Relaxed surfaces of Ag (R-3m)

Miller indices refer to the conventional cell with roughly a = 2.9 Å, c = 21.2 Å. A slab's termination, or an adsorbate's site, needn't be the most stable one. Unless it was free, the lattice is the bulk crystal's, which may come from another functional.

A (10-14) slab (Ag21), relaxed in r2SCAN+rVV10:
21
Lattice="2.8778 0 0 0 7.8295 0 0 0 28.4399" pbc="T T F"
Ag 0 7.134 7.251
Ag 1.439 4.646 7.452
Ag 0 2.156 7.674
Ag 1.439 0.396 9.447
Ag 0 5.714 9.72
Ag 1.439 3.219 9.948
Ag 0 1.438 11.716
Ag 1.439 6.781 11.96
Ag 0 4.277 12.208
Ag 1.439 2.49 13.979
Ag 0 0 14.22
Ag 1.439 5.339 14.461
Ag 0 3.553 16.232
Ag 1.439 1.049 16.48
Ag 0 6.392 16.723
Ag 1.439 4.61 18.492
Ag 0 2.115 18.72
Ag 1.439 7.433 18.993
Ag 0 5.674 20.766
Ag 1.439 3.184 20.988
Ag 0 0.696 21.189

A (01-15) slab (Ag21), relaxed in r2SCAN+rVV10:
21
Lattice="2.8778 0 0 1.4389 8.2166 0 0 0 27.7816" pbc="T T F"
Ag 1.439 6.061 7.256
Ag 1.439 3.186 7.452
Ag 1.439 0.313 7.646
Ag 2.878 4.782 9.348
Ag 2.878 1.905 9.556
Ag 1.439 7.27 9.825
Ag 1.439 3.522 11.498
Ag 1.439 0.665 11.733
Ag 2.878 5.996 11.961
Ag 2.878 2.271 13.664
Ag 1.439 7.614 13.891
Ag 1.439 4.741 14.117
Ag 1.439 1.015 15.821
Ag 2.878 6.346 16.048
Ag 2.878 3.49 16.284
Ag 1.439 7.958 17.956
Ag 1.439 5.107 18.226
Ag 1.439 2.229 18.433
Ag 2.878 6.699 20.136
Ag 2.878 3.825 20.33
Ag 2.878 0.95 20.526

A (10-11) slab (Ag18), relaxed in r2SCAN+rVV10:
18
Lattice="2.8778 0 0 -1.4389 7.1379 0 0 0 27.8771" pbc="T T F"
Ag 0 4.704 7.286
Ag 1.439 7.133 7.741
Ag 1.439 2.424 8.241
Ag 1.439 4.976 9.694
Ag 1.439 0.304 10.215
Ag 0 2.731 10.775
Ag 0 5.281 12.139
Ag 0 0.586 12.698
Ag 1.439 3.025 13.262
Ag 1.439 5.563 14.615
Ag 1.439 0.865 15.179
Ag 0 3.307 15.738
Ag 0 5.857 17.102
Ag 0 1.147 17.662
Ag 1.439 3.612 18.183
Ag 1.439 6.165 19.636
Ag 1.439 1.456 20.136
Ag 0 3.884 20.591

A (0001) slab (Ag6), relaxed in r2SCAN+rVV10:
6
Lattice="2.8778 0 0 -1.4389 2.4923 0 0 0 26.2122" pbc="T T F"
Ag 0 0 7.218
Ag 0 1.662 9.563
Ag 1.439 0.831 11.921
Ag 0 1.662 14.291
Ag 1.439 0.831 16.649
Ag 0 0 18.994

A (20-25) slab (Ag30), relaxed in r2SCAN+rVV10:
30
Lattice="2.8778 0 0 -1.4389 14.7746 0 0 0 25.4295" pbc="T T F"
Ag 0 4.56 7.302
Ag 1.439 7.035 7.365
Ag 0 9.505 7.538
Ag 0 12.259 8.359
Ag 1.439 14.745 8.491
Ag 1.439 2.456 8.597
Ag 1.439 5.22 9.635
Ag 0 7.733 9.769
Ag 1.439 10.259 9.873
Ag 1.439 12.972 10.764
Ag 1.439 0.698 10.886
Ag 0 3.18 11.047
Ag 0 5.941 11.996
Ag 1.439 8.457 12.14
Ag 0 10.946 12.274
Ag 0 13.668 13.155
Ag 0 1.382 13.289
Ag 1.439 3.899 13.434
Ag 1.439 6.66 14.382
Ag 0 9.141 14.543
Ag 1.439 11.643 14.666
Ag 1.439 14.355 15.557
Ag 1.439 2.106 15.661
Ag 0 4.62 15.794
Ag 0 7.384 16.832
Ag 1.439 9.87 16.938
Ag 0 12.356 17.07
Ag 1.439 0.334 17.892
Ag 0 2.804 18.064
Ag 1.439 5.279 18.128

A (10-12) slab (Ag39), relaxed in r2SCAN+rVV10:
39
Lattice="2.8778 0 0 0 21.8444 0 0 0 24.646" pbc="T T F"
Ag 0 4.613 7.311
Ag 1.439 7.082 7.481
Ag 0 9.544 7.782
Ag 1.439 19.376 8.103
Ag 0 21.84 8.303
Ag 1.439 2.458 8.529
Ag 0 12.251 8.757
Ag 1.439 14.732 9.04
Ag 0 17.214 9.294
Ag 1.439 5.152 9.677
Ag 0 7.646 9.921
Ag 1.439 10.163 10.155
Ag 0 19.914 10.466
Ag 1.439 0.578 10.73
Ag 0 3.045 11.022
Ag 1.439 12.834 11.196
Ag 0 15.328 11.47
Ag 1.439 17.802 11.777
Ag 0 5.731 12.076
Ag 1.439 8.229 12.323
Ag 0 10.727 12.57
Ag 1.439 20.501 12.869
Ag 0 1.131 13.176
Ag 1.439 3.625 13.45
Ag 0 13.413 13.624
Ag 1.439 15.881 13.916
Ag 0 18.389 14.18
Ag 1.439 6.296 14.491
Ag 0 8.812 14.725
Ag 1.439 11.306 14.969
Ag 0 21.089 15.352
Ag 1.439 1.726 15.606
Ag 0 4.207 15.889
Ag 1.439 14.001 16.117
Ag 0 16.462 16.343
Ag 1.439 18.927 16.543
Ag 0 6.915 16.864
Ag 1.439 9.376 17.165
Ag 0 11.845 17.335

A (2 1 -3 13) slab (Ag39), relaxed in r2SCAN+rVV10:
39
Lattice="7.614 0 0 -1.6316 8.1805 0 0 0 24.3757" pbc="T T F"
Ag 1.654 6.128 7.339
Ag 2.701 3.449 7.409
Ag 3.774 0.779 7.491
Ag 0.006 3.94 8.11
Ag -1.048 6.621 8.064
Ag 1.065 1.254 8.194
Ag 4.926 4.422 8.849
Ag 3.877 7.1 8.779
Ag 5.993 1.752 8.94
Ag 1.107 7.569 9.686
Ag 2.222 4.896 9.772
Ag 3.293 2.224 9.852
Ag 5.984 8.044 10.458
Ag 0.534 2.676 10.642
Ag -0.539 5.349 10.562
Ag 4.924 0.325 11.279
Ag 5.434 3.157 11.45
Ag 4.364 5.828 11.371
Ag 2.187 0.799 12.096
Ag 1.632 6.3 12.188
Ag 2.708 3.621 12.279
Ag 7.075 1.263 12.926
Ag -1.101 6.773 13.004
Ag -0.029 4.095 13.097
Ag 4.361 1.744 13.734
Ag 3.802 7.252 13.814
Ag 4.893 4.556 13.917
Ag 1.601 2.196 14.524
Ag 1.041 7.705 14.604
Ag 2.156 5.031 14.69
Ag 6.516 2.668 15.436
Ag 5.951 8.179 15.527
Ag -0.614 5.501 15.596
Ag 3.829 3.167 16.181
Ag 4.889 0.481 16.266
Ag 4.311 5.98 16.312
Ag 1.121 3.642 16.884
Ag 2.194 0.971 16.967
Ag 1.609 6.472 17.037

A (1 2 -3 14) slab (Ag39), relaxed in r2SCAN+rVV10:
39
Lattice="7.614 0 0 0 8.3417 0 0 0 24.1865" pbc="T T F"
Ag 0.008 5.735 7.336
Ag 0.531 2.906 7.405
Ag 1.042 0.074 7.481
Ag 4.924 5.219 8.047
Ag 5.44 2.396 8.118
Ag 5.953 7.916 8.169
Ag 2.238 4.727 8.749
Ag 2.757 1.892 8.82
Ag 3.267 7.402 8.901
Ag 7.088 4.227 9.64
Ag -0.001 1.39 9.714
Ag 0.567 6.901 9.804
Ag 4.343 3.72 10.397
Ag 4.875 0.892 10.472
Ag 5.419 6.423 10.583
Ag 1.656 3.233 11.213
Ag 2.187 0.401 11.286
Ag 2.708 5.912 11.375
Ag 6.537 2.732 12.008
Ag 7.07 8.244 12.093
Ag 7.603 5.416 12.178
Ag 3.819 2.235 12.811
Ag 4.339 7.746 12.9
Ag 4.871 4.914 12.973
Ag 1.107 1.724 13.604
Ag 1.651 7.255 13.714
Ag 2.183 4.427 13.789
Ag 5.959 1.246 14.382
Ag 7.053 3.92 14.547
Ag 6.527 6.757 14.473
Ag 3.259 0.745 15.286
Ag 4.288 3.421 15.437
Ag 3.77 6.255 15.367
Ag 0.573 0.231 16.017
Ag 1.602 2.928 16.139
Ag 1.086 5.751 16.069
Ag 5.484 8.073 16.706
Ag 5.996 5.242 16.782
Ag 6.518 2.412 16.851

A (2 0 -2 11) slab (Ag30), relaxed in r2SCAN+rVV10 with the first 12 atoms held:
30
Lattice="2.8778 0 0 -1.4389 16.8684 0 0 0 24.4078" pbc="T T F"
Ag 0 10.459 10.342
Ag 1.439 5.135 10.809
Ag 1.439 8.024 10.923
Ag 0 2.7 11.39
Ag 0 14.245 11.856
Ag 1.439 0.265 11.971
Ag 1.439 11.81 12.437
Ag 0 6.485 12.904
Ag 0 9.375 13.018
Ag 1.439 4.05 13.485
Ag 1.439 15.595 13.951
Ag 0 1.615 14.066
Ag 1.439 16.803 7.304
Ag 0 11.528 7.72
Ag 0 14.389 7.773
Ag 1.439 9.093 8.244
Ag 0 3.816 8.736
Ag 0 6.673 8.823
Ag 1.439 1.408 9.247
Ag 1.439 12.911 9.763
Ag 1.439 15.796 9.9
Ag 0 13.172 14.513
Ag 1.439 7.783 15.04
Ag 1.439 10.727 15.081
Ag 0 5.385 15.605
Ag 1.439 0.089 16.053
Ag 1.439 2.956 16.116
Ag 1.439 14.534 16.627
Ag 0 9.248 16.994
Ag 0 12.107 17.144

A (10-10) slab (Ag78), relaxed in r2SCAN+rVV10:
78
Lattice="2.8778 0 0 0 42.5362 0 0 0 25.1998" pbc="T T F"
Ag 0 0.031 7.313
Ag 0 26.025 7.302
Ag 0 4.758 7.351
Ag 1.439 2.383 8.009
Ag 1.439 23.667 8.039
Ag 1.439 28.378 8.034
Ag 1.439 7.104 8.085
Ag 1.439 33.093 8.143
Ag 1.439 11.798 8.154
Ag 0 30.722 8.825
Ag 0 40.15 8.829
Ag 0 9.439 8.866
Ag 0 14.156 8.865
Ag 0 18.867 8.879
Ag 0 35.449 8.866
Ag 1.439 21.248 9.543
Ag 1.439 16.509 9.611
Ag 1.439 37.801 9.624
Ag 1.439 25.999 9.734
Ag 1.439 42.518 9.714
Ag 1.439 4.713 9.776
Ag 0 2.346 10.548
Ag 0 23.579 10.485
Ag 0 28.379 10.517
Ag 0 7.101 10.575
Ag 0 11.797 10.581
Ag 0 33.08 10.568
Ag 1.439 18.895 11.301
Ag 1.439 40.155 11.324
Ag 1.439 9.446 11.415
Ag 1.439 14.183 11.355
Ag 1.439 30.722 11.372
Ag 1.439 35.462 11.354
Ag 0 16.535 12.149
Ag 0 21.252 12.116
Ag 0 4.742 12.233
Ag 0 25.988 12.168
Ag 0 37.806 12.164
Ag 0 42.527 12.192
Ag 1.439 2.369 13.032
Ag 1.439 23.616 12.967
Ag 1.439 28.367 13.008
Ag 1.439 33.087 13.035
Ag 1.439 7.106 13.084
Ag 1.439 11.823 13.051
Ag 0 14.175 13.845
Ag 0 18.912 13.784
Ag 0 35.431 13.846
Ag 0 40.171 13.828
Ag 0 9.462 13.899
Ag 0 30.739 13.876
Ag 1.439 16.56 14.619
Ag 1.439 21.256 14.625
Ag 1.439 37.813 14.632
Ag 1.439 4.779 14.715
Ag 1.439 26.011 14.651
Ag 1.439 42.515 14.683
Ag 0 23.645 15.423
Ag 0 2.358 15.466
Ag 0 28.376 15.486
Ag 0 11.849 15.589
Ag 0 33.092 15.576
Ag 0 7.11 15.656
Ag 1.439 9.49 16.321
Ag 1.439 14.201 16.334
Ag 1.439 18.918 16.334
Ag 1.439 35.445 16.334
Ag 1.439 30.744 16.37
Ag 1.439 40.172 16.375
Ag 0 16.559 17.046
Ag 0 21.254 17.115
Ag 0 37.801 17.057
Ag 0 4.69 17.161
Ag 0 25.974 17.191
Ag 0 42.516 17.166
Ag 1.439 23.599 17.849
Ag 1.439 2.332 17.898
Ag 1.439 28.327 17.887

A (0 2 -2 13) slab (Ag33), relaxed in r2SCAN+rVV10:
33
Lattice="2.8778 0 0 1.4389 17.8233 0 0 0 24.5314" pbc="T T F"
Ag 2.878 3.843 7.276
Ag 2.878 6.681 7.349
Ag 2.878 9.535 7.486
Ag 1.439 11.931 8.161
Ag 1.439 14.802 8.308
Ag 1.439 17.659 8.414
Ag 1.439 2.217 9.094
Ag 1.439 5.145 9.315
Ag 1.439 8.014 9.43
Ag 2.878 10.421 10.182
Ag 2.878 13.285 10.255
Ag 2.878 16.175 10.379
Ag 2.878 0.77 11.136
Ag 2.878 3.614 11.264
Ag 2.878 6.498 11.423
Ag 1.439 8.902 12.164
Ag 1.439 11.783 12.266
Ag 1.439 14.663 12.367
Ag 2.878 17.067 13.109
Ag 1.439 2.129 13.267
Ag 1.439 4.972 13.396
Ag 2.878 7.39 14.153
Ag 2.878 10.281 14.277
Ag 2.878 13.145 14.349
Ag 1.439 15.551 15.101
Ag 2.878 0.597 15.217
Ag 2.878 3.525 15.437
Ag 1.439 5.906 16.117
Ag 1.439 8.764 16.223
Ag 1.439 11.634 16.37
Ag 2.878 14.03 17.046
Ag 2.878 16.884 17.182
Ag 1.439 1.9 17.256

A (02-27) slab (Ag60), relaxed in r2SCAN+rVV10:
60
Lattice="2.8778 0 0 0 30.6499 0 0 0 25.9292" pbc="T T F"
Ag 0 30.637 7.323
Ag 0 9.995 7.805
Ag 1.439 25.337 7.791
Ag 1.439 12.46 7.933
Ag 0 27.822 7.855
Ag 0 7.208 8.384
Ag 1.439 22.533 8.363
Ag 1.439 1.924 8.812
Ag 0 4.406 8.941
Ag 0 17.233 8.894
Ag 1.439 19.727 8.94
Ag 0 14.419 9.415
Ag 1.439 29.695 9.523
Ag 0 24.366 10.044
Ag 1.439 9.039 10.063
Ag 0 11.582 10.205
Ag 1.439 26.897 10.174
Ag 1.439 6.226 10.649
Ag 0 21.558 10.63
Ag 1.439 16.226 11.14
Ag 0 0.93 11.162
Ag 1.439 3.429 11.253
Ag 0 18.772 11.273
Ag 1.439 13.45 11.806
Ag 0 28.774 11.824
Ag 1.439 23.416 12.348
Ag 0 8.092 12.366
Ag 0 25.926 12.449
Ag 1.439 10.606 12.467
Ag 0 5.288 12.967
Ag 1.439 20.634 12.962
Ag 0 15.316 13.462
Ag 1.439 30.645 13.481
Ag 0 2.505 13.582
Ag 1.439 17.83 13.563
Ag 0 12.471 14.123
Ag 1.439 27.797 14.106
Ag 1.439 7.149 14.657
Ag 0 22.493 14.676
Ag 0 9.696 14.789
Ag 1.439 24.991 14.767
Ag 1.439 4.363 15.299
Ag 0 19.695 15.28
Ag 1.439 14.339 15.724
Ag 0 29.674 15.755
Ag 1.439 1.555 15.885
Ag 0 16.882 15.866
Ag 0 26.877 16.406
Ag 1.439 11.502 16.514
Ag 0 6.194 16.989
Ag 1.439 8.689 17.035
Ag 1.439 21.515 16.988
Ag 0 23.997 17.118
Ag 1.439 18.714 17.545
Ag 0 3.389 17.566
Ag 0 13.461 17.996
Ag 0 0.584 18.138
Ag 1.439 15.927 18.124
Ag 1.439 28.749 18.075
Ag 1.439 25.934 18.607

A (2 0 -2 11) slab (Ag30), relaxed in r2SCAN+rVV10:
30
Lattice="2.8778 0 0 -1.4389 16.8684 0 0 0 24.9888" pbc="T T F"
Ag 0 13.805 7.337
Ag 1.439 11.397 7.803
Ag 0 6.127 8.318
Ag 0 8.991 8.352
Ag 1.439 3.709 8.838
Ag 1.439 15.326 9.249
Ag 0 1.295 9.38
Ag 0 12.829 9.914
Ag 1.439 7.498 10.35
Ag 1.439 10.37 10.459
Ag 0 5.045 10.955
Ag 0 16.621 11.35
Ag 1.439 2.622 11.509
Ag 1.439 14.189 11.97
Ag 0 8.84 12.447
Ag 0 11.737 12.542
Ag 1.439 6.388 13.019
Ag 0 1.087 13.48
Ag 0 3.956 13.639
Ag 0 15.532 14.034
Ag 1.439 10.207 14.53
Ag 1.439 13.079 14.639
Ag 0 7.748 15.075
Ag 1.439 2.413 15.609
Ag 1.439 5.251 15.74
Ag 0 0 16.151
Ag 0 11.586 16.637
Ag 0 14.45 16.671
Ag 1.439 9.18 17.186
Ag 0 6.773 17.652

A (02-21) slab (Ag60), relaxed in r2SCAN+rVV10:
60
Lattice="2.8778 0 0 0 28.4061 0 0 0 26.8399" pbc="T T F"
Ag 0 0.02 7.307
Ag 0 4.722 7.591
Ag 1.439 18.923 7.604
Ag 1.439 2.324 8.141
Ag 0 16.539 8.227
Ag 1.439 7.027 8.451
Ag 0 21.234 8.45
Ag 0 25.937 8.678
Ag 1.439 11.728 8.767
Ag 0 9.327 9.342
Ag 1.439 23.542 9.341
Ag 0 14.053 9.589
Ag 1.439 28.246 9.701
Ag 1.439 4.551 10.013
Ag 0 18.774 10.035
Ag 0 2.148 10.688
Ag 1.439 16.318 10.677
Ag 0 6.892 10.935
Ag 1.439 21.104 10.934
Ag 0 11.605 11.192
Ag 1.439 25.794 11.162
Ag 1.439 9.197 11.879
Ag 0 23.398 11.882
Ag 1.439 13.905 12.16
Ag 0 28.112 12.176
Ag 0 4.428 12.47
Ag 1.439 18.618 12.472
Ag 1.439 2.015 13.187
Ag 0 16.208 13.169
Ag 1.439 6.743 13.422
Ag 0 20.934 13.418
Ag 1.439 11.47 13.67
Ag 0 25.662 13.653
Ag 0 9.059 14.368
Ag 1.439 23.249 14.37
Ag 0 13.773 14.68
Ag 1.439 27.971 14.664
Ag 1.439 4.28 14.958
Ag 0 18.48 14.96
Ag 1.439 16.072 15.647
Ag 0 1.883 15.678
Ag 0 6.573 15.906
Ag 1.439 20.785 15.905
Ag 0 11.359 16.163
Ag 1.439 25.529 16.152
Ag 1.439 8.903 16.805
Ag 0 23.126 16.827
Ag 0 27.837 17.139
Ag 1.439 13.625 17.251
Ag 0 4.135 17.499
Ag 1.439 18.351 17.498
Ag 0 15.949 18.073
Ag 1.439 1.74 18.162
Ag 1.439 6.443 18.39
Ag 0 20.651 18.389
Ag 1.439 11.138 18.613
Ag 0 25.353 18.698
Ag 0 8.754 19.236
Ag 1.439 22.955 19.249
Ag 1.439 27.657 19.533

A (21-31) slab (Ag33), relaxed in r2SCAN+rVV10:
33
Lattice="7.2815 0 0 -1.7061 7.4203 0 0 0 24.229" pbc="T T F"
Ag 4.622 1.025 7.344
Ag 7.271 0.01 7.51
Ag 0.948 6.409 7.714
Ag 4.037 3.692 8.161
Ag -0.564 2.67 8.316
Ag 2.096 1.628 8.517
Ag 3.461 6.316 9.045
Ag -1.142 5.282 9.236
Ag 1.534 4.23 9.439
Ag 4.594 1.622 10.05
Ag 0.001 0.554 10.246
Ag 0.972 6.892 10.468
Ag 4.025 4.295 10.958
Ag -0.56 3.225 11.167
Ag 2.105 2.146 11.389
Ag 3.463 6.951 11.901
Ag -1.137 5.877 12.114
Ag 1.544 4.803 12.328
Ag 4.607 2.187 12.84
Ag -0.009 1.108 13.062
Ag 2.688 0.039 13.271
Ag 4.035 4.862 13.761
Ag -0.569 3.779 13.983
Ag 2.119 2.711 14.179
Ag 5.179 0.103 14.79
Ag -1.133 6.472 14.993
Ag 1.545 5.438 15.184
Ag 4.617 2.706 15.712
Ag -0.005 1.663 15.913
Ag 2.676 0.641 16.068
Ag 4.058 5.345 16.515
Ag -0.559 4.324 16.719
Ag 2.091 3.309 16.885
